Relaxed structures: Si/Si0.9375Ge0.0625 on Si0.6875Ge0.3125(001)

Each layer is strained to the substrate's lattice, and an alloy is one quasirandom cell.

A superlattice of the two layers (Ge2Si94), relaxed in r2SCAN:
96
Lattice="7.7782 0 0 0 7.7782 0 0 0 32.338" pbc="T T T"
Si 3.889 -0.001 0.668
Si 0 3.891 0.67
Si 3.889 3.89 0.667
Si 0 7.776 0.672
Si 1.945 3.89 2.014
Si 5.833 3.89 2.014
Si 1.945 7.777 2.015
Si 5.833 7.777 2.015
Si 1.945 1.945 3.36
Si 5.833 1.945 3.36
Si 1.945 5.834 3.361
Si 5.833 5.834 3.361
Si 0 1.945 4.705
Si 3.889 1.945 4.706
Si 0 5.833 4.706
Si 3.889 5.833 4.707
Si 0 0 6.051
Si 3.889 0 6.052
Si 0 3.889 6.052
Si 3.889 3.889 6.052
Si 1.944 0 7.397
Si 5.834 0 7.398
Si 1.944 3.889 7.397
Si 5.834 3.889 7.398
Si 1.945 1.945 8.743
Si 5.834 1.945 8.743
Si 1.944 5.834 8.743
Si 5.834 5.834 8.743
Si 0 1.945 10.089
Si 3.889 1.945 10.089
Si 0 5.834 10.089
Si 3.889 5.834 10.089
Si 0 0 11.435
Si 3.889 0 11.435
Si 0 3.889 11.435
Si 3.889 3.889 11.435
Si 1.945 0 12.781
Si 5.834 0 12.78
Si 1.945 3.889 12.781
Si 5.834 3.889 12.781
Si 1.944 1.944 14.127
Si 5.834 1.944 14.126
Si 1.946 5.834 14.128
Si 5.833 5.834 14.127
Si -0.001 1.944 15.472
Si 3.89 1.944 15.472
Si 3.89 5.835 15.471
Si 7.777 5.834 15.471
Si -0.001 0 16.819
Si 3.89 0.001 16.818
Si 3.891 3.888 16.815
Si 7.776 3.889 16.815
Si 1.946 0 18.163
Si 5.833 0 18.165
Si 1.946 3.889 18.154
Si 5.833 3.889 18.165
Si 5.833 1.945 19.512
Si 1.945 1.95 19.503
Si 1.946 5.828 19.504
Si 5.833 5.834 19.513
Si 0.004 1.949 20.849
Si 3.885 1.949 20.856
Si 0.004 5.83 20.854
Si 3.885 5.83 20.857
Si 0.025 0.005 22.183
Si 3.864 0 22.191
Si 0.001 3.884 22.205
Si 3.888 3.889 22.212
Si 1.94 0.004 23.555
Ge 5.838 0.004 23.556
Si 1.94 3.885 23.556
Si 5.838 3.885 23.557
Si 1.944 1.945 24.912
Si 5.834 1.969 24.934
Si 1.92 5.833 24.892
Si 5.858 5.809 24.913
Si 0.004 1.949 26.269
Si 3.885 1.949 26.27
Si 0.004 5.829 26.268
Ge 3.885 5.829 26.269
Si 0 0.001 27.613
Si 3.889 0.025 27.634
Si 0.005 3.888 27.621
Si 3.884 3.864 27.643
Si 1.94 0.004 28.969
Si 5.838 0.004 28.969
Si 1.94 3.885 28.979
Si 5.838 3.885 28.97
Si 1.939 1.942 30.324
Si 5.839 1.944 30.32
Si 1.944 5.836 30.315
Si 5.834 5.834 30.311
Si -0.001 1.944 31.671
Si 3.89 1.944 31.661
Si -0.001 5.834 31.66
Si 3.89 5.834 31.659
